Relaxed structures from a DFT study of acac adsorbed on Ir(211)

They can include metastable forms and reference structures, such as a clean host or a free molecule. Learned potentials proposed many of the starting structures, and made any amorphous part.

A slab (C5H7Ir72O2), relaxed in rev-vdW-DF2 with the first 36 atoms held:
86
Lattice="10.5678 0 0 -2.1136 10.3543 0 0 0 27.5" pbc="T T F"
Ir 9.511 0.863 6
Ir 7.397 2.589 6
Ir 5.284 4.314 6
Ir 3.17 6.04 6
Ir 1.057 7.766 6
Ir -1.057 9.492 6
Ir 3.523 0 6.788
Ir 1.409 1.726 6.788
Ir -0.705 3.451 6.788
Ir 7.75 5.177 6.788
Ir 5.636 6.903 6.788
Ir 3.523 8.629 6.788
Ir 5.988 0.863 7.575
Ir 3.875 2.589 7.575
Ir 1.761 4.314 7.575
Ir -0.352 6.04 7.575
Ir 8.102 7.766 7.575
Ir 5.988 9.492 7.575
Ir 0 0 8.363
Ir 8.454 1.726 8.363
Ir 6.341 3.451 8.363
Ir 4.227 5.177 8.363
Ir 2.114 6.903 8.363
Ir 0 8.629 8.363
Ir 2.466 0.863 9.151
Ir 0.352 2.589 9.151
Ir 8.806 4.314 9.151
Ir 6.693 6.04 9.151
Ir 4.579 7.766 9.151
Ir 2.466 9.492 9.151
Ir 7.045 0 9.938
Ir 4.932 1.726 9.938
Ir 2.818 3.451 9.938
Ir 0.705 5.177 9.938
Ir -1.409 6.903 9.938
Ir 7.045 8.629 9.938
Ir 9.498 0.843 10.714
Ir 7.376 2.568 10.716
Ir 5.269 4.295 10.716
Ir 3.155 6.02 10.719
Ir 1.038 7.743 10.722
Ir -1.068 9.471 10.718
Ir 1.397 1.708 11.45
Ir 9.839 3.427 11.459
Ir 7.729 5.156 11.456
Ir 5.625 6.882 11.453
Ir 3.503 8.603 11.452
Ir 1.396 10.327 11.459
Ir 6.022 0.852 12.296
Ir 3.889 2.588 12.253
Ir 1.757 4.335 12.254
Ir -0.375 6.07 12.302
Ir 8.105 7.773 12.292
Ir 5.992 9.497 12.257
Ir 0.008 0.012 13.12
Ir 8.457 1.73 13.119
Ir 6.342 3.441 13.145
Ir 2.107 6.91 13.149
Ir 0.009 8.642 13.141
Ir 4.229 5.184 13.154
Ir 2.448 0.857 13.771
Ir 0.353 2.573 13.77
Ir 8.801 4.299 13.78
Ir 6.676 5.98 13.763
Ir 4.541 7.739 13.755
Ir 2.475 9.495 13.785
Ir 4.846 1.677 14.506
Ir 2.765 3.384 14.499
Ir 0.667 5.084 14.503
Ir 6.986 8.566 14.528
Ir 9.121 6.849 14.555
Ir 4.888 10.288 14.58
H 10.335 0.92 16.306
C 6.876 9.609 16.401
O 5.734 10.353 16.401
O 8.822 6.973 16.627
C 6.714 8.143 16.579
H -1.566 9.745 16.799
H 5.699 7.862 16.889
C 8.09 10.351 16.889
C 7.758 7.329 17.206
H 10.051 0.278 17.946
H 6.766 6.062 18.59
C 7.543 6.846 18.607
H 8.466 6.417 19.014
H 7.169 7.654 19.252

A slab (C5H7Ir72O2), relaxed in rev-vdW-DF2 with the first 36 atoms held:
86
Lattice="10.5678 0 0 -2.1136 10.3543 0 0 0 27.5" pbc="T T F"
Ir 9.511 0.863 6
Ir 7.397 2.589 6
Ir 5.284 4.314 6
Ir 3.17 6.04 6
Ir 1.057 7.766 6
Ir -1.057 9.492 6
Ir 3.523 0 6.788
Ir 1.409 1.726 6.788
Ir -0.705 3.451 6.788
Ir 7.75 5.177 6.788
Ir 5.636 6.903 6.788
Ir 3.523 8.629 6.788
Ir 5.988 0.863 7.575
Ir 3.875 2.589 7.575
Ir 1.761 4.314 7.575
Ir -0.352 6.04 7.575
Ir 8.102 7.766 7.575
Ir 5.988 9.492 7.575
Ir 0 0 8.363
Ir 8.454 1.726 8.363
Ir 6.341 3.451 8.363
Ir 4.227 5.177 8.363
Ir 2.114 6.903 8.363
Ir 0 8.629 8.363
Ir 2.466 0.863 9.151
Ir 0.352 2.589 9.151
Ir 8.806 4.314 9.151
Ir 6.693 6.04 9.151
Ir 4.579 7.766 9.151
Ir 2.466 9.492 9.151
Ir 7.045 0 9.938
Ir 4.932 1.726 9.938
Ir 2.818 3.451 9.938
Ir 0.705 5.177 9.938
Ir -1.409 6.903 9.938
Ir 7.045 8.629 9.938
Ir 9.494 0.843 10.717
Ir 7.383 2.564 10.72
Ir 5.271 4.298 10.716
Ir 3.154 6.023 10.713
Ir 1.036 7.745 10.718
Ir -1.073 9.473 10.717
Ir 1.391 1.707 11.452
Ir 9.845 3.428 11.454
Ir 7.731 5.145 11.464
Ir 5.623 6.885 11.452
Ir 3.502 8.61 11.459
Ir 1.39 10.332 11.455
Ir 5.975 0.895 12.298
Ir 3.877 2.595 12.258
Ir 1.762 4.312 12.271
Ir -0.318 6.026 12.302
Ir 8.119 7.767 12.255
Ir 5.988 9.508 12.255
Ir 6.342 3.446 13.142
Ir 4.237 5.193 13.104
Ir 2.121 6.922 13.123
Ir 0.004 8.621 13.144
Ir 0.007 0.008 13.156
Ir 8.454 1.728 13.15
Ir 2.446 0.818 13.757
Ir 0.328 2.569 13.767
Ir 8.799 4.304 13.783
Ir 6.676 6.04 13.776
Ir 4.58 7.748 13.774
Ir 2.465 9.498 13.782
Ir 2.802 3.421 14.527
Ir 9.076 6.844 14.503
Ir 6.99 8.564 14.502
Ir 4.899 10.263 14.507
Ir 4.882 1.663 14.59
Ir 0.664 5.118 14.558
C 3.442 4.284 16.336
H 4.496 4.589 16.35
O 4.407 2.079 16.503
C 3.263 2.824 16.537
O 1.336 5.453 16.515
C 2.542 5.301 16.876
H 1.921 1.226 17.018
H 1.256 2.852 17.344
H 3.671 7.034 17.277
C 2.164 2.236 17.378
C 3.092 6.287 17.854
H 2.512 2.154 18.422
H 2.282 6.811 18.375
H 3.785 5.815 18.564

A slab (C5H7Ir72O2), relaxed in rev-vdW-DF2 with the first 36 atoms held:
86
Lattice="10.5678 0 0 -2.1136 10.3543 0 0 0 27.5" pbc="T T F"
Ir 9.511 0.863 6
Ir 7.397 2.589 6
Ir 5.284 4.314 6
Ir 3.17 6.04 6
Ir 1.057 7.766 6
Ir -1.057 9.492 6
Ir 3.523 0 6.788
Ir 1.409 1.726 6.788
Ir -0.705 3.451 6.788
Ir 7.75 5.177 6.788
Ir 5.636 6.903 6.788
Ir 3.523 8.629 6.788
Ir 5.988 0.863 7.575
Ir 3.875 2.589 7.575
Ir 1.761 4.314 7.575
Ir -0.352 6.04 7.575
Ir 8.102 7.766 7.575
Ir 5.988 9.492 7.575
Ir 0 0 8.363
Ir 8.454 1.726 8.363
Ir 6.341 3.451 8.363
Ir 4.227 5.177 8.363
Ir 2.114 6.903 8.363
Ir 0 8.629 8.363
Ir 2.466 0.863 9.151
Ir 0.352 2.589 9.151
Ir 8.806 4.314 9.151
Ir 6.693 6.04 9.151
Ir 4.579 7.766 9.151
Ir 2.466 9.492 9.151
Ir 7.045 0 9.938
Ir 4.932 1.726 9.938
Ir 2.818 3.451 9.938
Ir 0.705 5.177 9.938
Ir -1.409 6.903 9.938
Ir 7.045 8.629 9.938
Ir 9.496 0.846 10.718
Ir 7.381 2.569 10.714
Ir 5.268 4.286 10.714
Ir 3.152 6.024 10.713
Ir 1.036 7.748 10.717
Ir -1.071 9.471 10.718
Ir 1.388 1.705 11.453
Ir 9.845 3.432 11.458
Ir 7.731 5.153 11.45
Ir 5.615 6.873 11.457
Ir 3.503 8.611 11.451
Ir 1.39 10.337 11.452
Ir 5.999 9.502 12.25
Ir 5.988 0.87 12.253
Ir 3.854 2.616 12.306
Ir 1.764 4.328 12.27
Ir -0.329 6.022 12.284
Ir 8.114 7.769 12.256
Ir 6.335 3.451 13.143
Ir 4.224 5.174 13.084
Ir 2.129 6.91 13.121
Ir 0.002 8.622 13.142
Ir -2.106 10.353 13.143
Ir 8.455 1.726 13.153
Ir 0.336 2.567 13.745
Ir 2.474 0.853 13.769
Ir 8.763 4.298 13.77
Ir 6.684 6.029 13.777
Ir 4.578 7.765 13.77
Ir 2.454 9.472 13.777
Ir 4.908 1.629 14.506
Ir 9.081 6.835 14.5
Ir 6.988 8.555 14.498
Ir 4.872 10.285 14.498
Ir 2.787 3.359 14.641
Ir 0.628 5.162 14.582
O 3.679 4.792 15.993
O 1.656 3.079 16.356
C 1.465 5.505 16.533
C 0.881 4.154 16.552
C 2.91 5.621 16.558
H 3.349 7.68 16.717
H 9.632 3.069 16.901
H 0.919 6.282 17.075
C 3.545 6.756 17.293
C -0.356 3.879 17.365
H 9.581 4.772 17.448
H 4.629 6.612 17.362
H 3.1 6.888 18.29
H -0.053 3.55 18.374

A slab (C5H7Ir72O2), relaxed in rev-vdW-DF2 with the first 36 atoms held:
86
Lattice="10.5678 0 0 -2.1136 10.3543 0 0 0 27.5" pbc="T T F"
Ir 9.511 0.863 6
Ir 7.397 2.589 6
Ir 5.284 4.314 6
Ir 3.17 6.04 6
Ir 1.057 7.766 6
Ir -1.057 9.492 6
Ir 3.523 0 6.788
Ir 1.409 1.726 6.788
Ir -0.705 3.451 6.788
Ir 7.75 5.177 6.788
Ir 5.636 6.903 6.788
Ir 3.523 8.629 6.788
Ir 5.988 0.863 7.575
Ir 3.875 2.589 7.575
Ir 1.761 4.314 7.575
Ir -0.352 6.04 7.575
Ir 8.102 7.766 7.575
Ir 5.988 9.492 7.575
Ir 0 0 8.363
Ir 8.454 1.726 8.363
Ir 6.341 3.451 8.363
Ir 4.227 5.177 8.363
Ir 2.114 6.903 8.363
Ir 0 8.629 8.363
Ir 2.466 0.863 9.151
Ir 0.352 2.589 9.151
Ir 8.806 4.314 9.151
Ir 6.693 6.04 9.151
Ir 4.579 7.766 9.151
Ir 2.466 9.492 9.151
Ir 7.045 0 9.938
Ir 4.932 1.726 9.938
Ir 2.818 3.451 9.938
Ir 0.705 5.177 9.938
Ir -1.409 6.903 9.938
Ir 7.045 8.629 9.938
Ir 9.497 0.847 10.71
Ir 7.376 2.568 10.72
Ir 5.27 4.293 10.716
Ir 3.155 6.02 10.717
Ir 1.043 7.742 10.719
Ir -1.07 9.472 10.714
Ir 1.395 1.709 11.449
Ir 5.625 6.881 11.448
Ir 9.837 3.427 11.464
Ir 7.734 5.152 11.457
Ir 3.506 8.604 11.454
Ir 1.398 10.331 11.457
Ir 6.025 0.852 12.299
Ir 3.893 2.59 12.254
Ir 1.757 4.334 12.258
Ir -0.377 6.07 12.31
Ir 8.107 7.76 12.284
Ir 5.995 9.497 12.257
Ir 0.014 0.02 13.103
Ir 8.448 1.719 13.14
Ir 0.016 8.641 13.124
Ir 6.344 3.448 13.152
Ir 4.232 5.184 13.151
Ir 2.104 6.908 13.15
Ir 4.544 7.733 13.75
Ir 2.449 0.859 13.77
Ir 0.355 2.57 13.775
Ir 8.798 4.289 13.782
Ir 6.675 6 13.759
Ir 2.471 9.495 13.78
Ir 4.851 1.677 14.51
Ir 2.767 3.385 14.5
Ir 0.67 5.078 14.505
Ir 6.997 8.599 14.501
Ir 9.128 6.882 14.574
Ir 4.88 10.282 14.607
C 7.677 9.112 16.45
H -0.259 9.784 16.389
C 6.259 8.789 16.544
O 5.397 9.859 16.504
H 7.93 10.177 16.503
O 8.736 6.901 16.628
C 8.835 8.207 16.573
H 4.737 7.296 16.795
H 0.412 8.165 16.778
C -0.426 8.851 16.95
H 6.402 6.723 17.154
C 5.71 7.571 17.23
H -0.466 9.108 18.025
H 5.552 7.813 18.296
